Relaxed crystal structures

Sc3Pt (P63/mmc), relaxed in r2SCAN:
{"group": "P6_3/mmc", "cell": {"a": 6.316, "c": 4.64}, "sites": [["Sc", "6h", 0.8225, 0.645, 0.25], ["Pt", "2c", "1/3", "2/3", 0.25]]}

V11Pt5 (P-4m2), no spin, relaxed in r2SCAN:
{"group": "P-4m2", "cell": {"a": 4.77, "c": 9.708}, "sites": [["Pt", "1a", 0, 0, 0], ["V", "1d", 0, 0, 0.5], ["V", "2e", 0, 0, 0.2619], ["Pt", "2g", 0, 0.5, 0.8605], ["Pt", "2g", 0, 0.5, 0.3712], ["V", "4k", 0.2517, 0.5, 0.1181], ["V", "4k", 0.2499, 0.5, 0.6195]]}

Pa3Pt (P42/mcm), relaxed in r2SCAN:
{"group": "P4_2/mcm", "cell": {"a": 7.972, "c": 5.866}, "sites": [["Pa", "2b", 0, 0, 0.25], ["Pa", "2d", 0.5, 0.5, 0.25], ["Pa", "8n", 0.0947, 0.6544, 0], ["Pt", "4i", 0.275, 0.275, 0]]}

Pa3Pt (P42/mcm), no spin, relaxed in r2SCAN:
{"group": "P4_2/mcm", "cell": {"a": 8.015, "c": 5.786}, "sites": [["Pa", "2b", 0, 0, 0.25], ["Pa", "2d", 0.5, 0.5, 0.25], ["Pa", "8n", 0.0885, 0.6475, 0], ["Pt", "4i", 0.2749, 0.2749, 0]]}

Pa3Pt (Pnma), relaxed in r2SCAN:
{"group": "Pnma", "cell": {"a": 6.128, "b": 9.879, "c": 6.136}, "sites": [["Pa", "4c", 0.0453, 0.25, 0.1589], ["Pa", "8d", 0.2341, 0.0307, 0.6222], ["Pt", "4c", 0.4307, 0.25, 0.878]]}

Hf3Pt (Pm-3n), relaxed in r2SCAN:
{"group": "Pm-3n", "cell": {"a": 5.379}, "sites": [["Hf", "6c", 0.25, 0, 0.5], ["Pt", "2a", 0, 0, 0]]}
